Relaxed structures: Fm-3m Pt(110) on I4/mmm Dy2O2Te(103)

6 cells of Pt(110) on 2 of Dy2O2Te(103), with [001] along [010]; the film is strained by +1.9% and −0.9% in the plane and −0.3% along its normal. The learned potential PET-MAD placed the film on the substrate, for up to three pairs of terminations. DFT then relaxed up to 6 Å on each side of the interface, with the rest of the substrate held and the rest of the film rigid, and the same atoms of each slab alone.

The interface (Dy32O32Pt54Te16), relaxed in r2SCAN+rVV10:
134
Lattice="3.8985 0 0 0 17.0228 0 0 0 48" pbc="T T F"
O 1.951 6.576 7.104
O 0.001 15.087 7.104
Te 3.891 1.752 7.764
Dy 3.896 7.363 7.821
Te 1.942 10.263 7.764
Dy 1.946 15.874 7.821
Dy 1.947 4.472 7.887
Dy 3.897 12.984 7.887
O 3.898 5.288 8.546
O 1.948 13.799 8.546
O 1.949 4.005 10.005
O 0 12.516 10.005
Dy 1.948 1.834 10.568
Te 1.951 7.575 10.608
Dy 3.897 10.346 10.568
Te 0.002 16.087 10.608
Dy 3.897 4.767 10.749
Dy 1.948 13.278 10.749
O 0 2.636 11.358
O 1.949 11.148 11.358
O 1.949 1.295 12.759
O 0 9.806 12.759
Dy 0 7.679 13.43
Dy 1.949 16.19 13.43
Dy 0 2.084 13.505
Te 1.949 4.881 13.467
Dy 1.949 10.595 13.505
Te 0 13.392 13.467
O 1.949 8.467 14.175
O 0 16.979 14.175
O 0 7.128 15.592
O 1.949 15.639 15.592
Te 1.949 2.203 16.3
Dy 0 5 16.262
Dy 1.949 7.917 16.337
Te 0 10.714 16.3
Dy 1.949 13.511 16.262
Dy 0 16.428 16.337
O 1.949 5.789 17.008
O 0 14.3 17.008
O 0 4.449 18.424
O 1.949 12.961 18.424
Dy 0 2.321 19.095
Te 0 8.036 19.133
Dy 1.949 10.833 19.095
Te 1.949 16.547 19.133
Dy 1.949 5.238 19.17
Dy 0 13.749 19.17
O 1.949 3.11 19.841
O 0 11.621 19.841
O 0 1.771 21.257
O 1.949 10.282 21.257
Dy 1.949 8.154 21.928
Dy 0 16.666 21.928
Dy 1.949 2.559 22.003
Te 0 5.357 21.965
Dy 0 11.071 22.003
Te 1.949 13.868 21.965
O 1.949 0.432 22.673
O 0 8.943 22.673
O 1.925 7.64 24.099
O 0.024 16.151 24.099
Te 3.839 2.649 24.842
Dy 1.897 5.498 24.751
Dy 3.88 8.421 24.831
Te 2.007 11.16 24.841
Dy 0.051 14.009 24.752
Dy 1.968 16.933 24.832
O 3.844 6.309 25.465
O 2.003 14.821 25.466
O 1.88 4.969 26.871
O 0.068 13.48 26.872
Dy 1.97 2.852 27.628
Dy 3.801 5.766 27.648
Dy 3.876 11.363 27.626
Dy 2.045 14.278 27.649
Te 0.288 0.019 27.767
Te 1.657 8.531 27.767
O 3.898 3.654 28.211
O 1.947 12.165 28.211
Pt 0.948 1.25 30.032
Pt 1.03 6.991 29.964
Pt 0.994 9.761 30.032
Pt 0.912 15.502 29.963
Pt 0.918 4.037 30.072
Pt 1.025 12.548 30.071
Pt 2.923 5.552 31.224
Pt 2.918 14.063 31.223
Pt 2.881 2.664 31.337
Pt 2.967 8.359 31.34
Pt 2.959 11.176 31.337
Pt 2.874 16.87 31.339
Pt 0.948 1.297 32.737
Pt 0.977 4.146 32.703
Pt 0.984 6.945 32.697
Pt 0.993 9.809 32.737
Pt 0.965 12.658 32.703
Pt 0.958 15.456 32.696
Pt 2.917 2.721 34.106
Pt 2.927 5.553 34.069
Pt 2.926 8.383 34.1
Pt 2.923 11.232 34.106
Pt 2.913 14.064 34.069
Pt 2.914 16.894 34.1
Pt 0.971 1.29 35.476
Pt 0.971 4.128 35.476
Pt 0.971 6.965 35.476
Pt 0.971 9.802 35.476
Pt 0.971 12.639 35.476
Pt 0.971 15.476 35.476
Pt 2.92 2.709 36.831
Pt 2.92 5.546 36.831
Pt 2.92 8.383 36.831
Pt 2.92 11.22 36.831
Pt 2.92 14.058 36.831
Pt 2.92 16.895 36.831
Pt 0.972 1.291 38.209
Pt 0.972 4.128 38.209
Pt 0.972 6.965 38.209
Pt 0.972 9.803 38.209
Pt 0.972 12.64 38.209
Pt 0.972 15.477 38.209
Pt 2.925 2.709 39.701
Pt 2.925 5.546 39.701
Pt 2.925 8.383 39.701
Pt 2.925 11.221 39.701
Pt 2.925 14.058 39.701
Pt 2.925 16.895 39.701
Pt 0.978 1.29 40.874
Pt 0.978 4.127 40.874
Pt 0.978 6.964 40.874
Pt 0.978 9.801 40.874
Pt 0.978 12.638 40.874
Pt 0.978 15.475 40.874

The strained slab of Fm-3m Pt(110) alone (Pt54), relaxed in r2SCAN+rVV10:
54
Lattice="3.8985 0 0 0 17.0228 0 0 0 24" pbc="T T F"
Pt 0.976 1.292 6.632
Pt 0.976 4.13 6.631
Pt 0.976 6.968 6.631
Pt 0.976 9.803 6.631
Pt 0.976 12.64 6.631
Pt 0.976 15.478 6.632
Pt 2.924 2.711 7.788
Pt 2.924 5.548 7.789
Pt 2.924 8.385 7.79
Pt 2.924 11.222 7.789
Pt 2.924 14.059 7.788
Pt 2.924 16.896 7.789
Pt 0.973 1.291 9.286
Pt 0.973 4.128 9.286
Pt 0.973 6.965 9.286
Pt 0.973 9.802 9.286
Pt 0.973 12.639 9.286
Pt 0.973 15.476 9.286
Pt 2.922 2.709 10.621
Pt 2.922 5.546 10.621
Pt 2.922 8.383 10.622
Pt 2.922 11.22 10.621
Pt 2.922 14.058 10.621
Pt 2.922 16.895 10.622
Pt 0.972 1.291 12.008
Pt 0.972 4.128 12.008
Pt 0.972 6.965 12.008
Pt 0.972 9.802 12.008
Pt 0.972 12.639 12.008
Pt 0.972 15.476 12.008
Pt 2.921 2.709 13.362
Pt 2.921 5.546 13.362
Pt 2.921 8.384 13.362
Pt 2.921 11.221 13.362
Pt 2.921 14.058 13.362
Pt 2.921 16.895 13.362
Pt 0.973 1.292 14.74
Pt 0.973 4.129 14.74
Pt 0.973 6.966 14.74
Pt 0.973 9.803 14.74
Pt 0.973 12.64 14.74
Pt 0.973 15.477 14.74
Pt 2.926 2.709 16.233
Pt 2.926 5.547 16.233
Pt 2.926 8.384 16.233
Pt 2.926 11.221 16.233
Pt 2.926 14.058 16.233
Pt 2.926 16.895 16.233
Pt 0.979 1.29 17.405
Pt 0.979 4.127 17.405
Pt 0.979 6.964 17.405
Pt 0.979 9.801 17.405
Pt 0.979 12.638 17.405
Pt 0.979 15.476 17.405
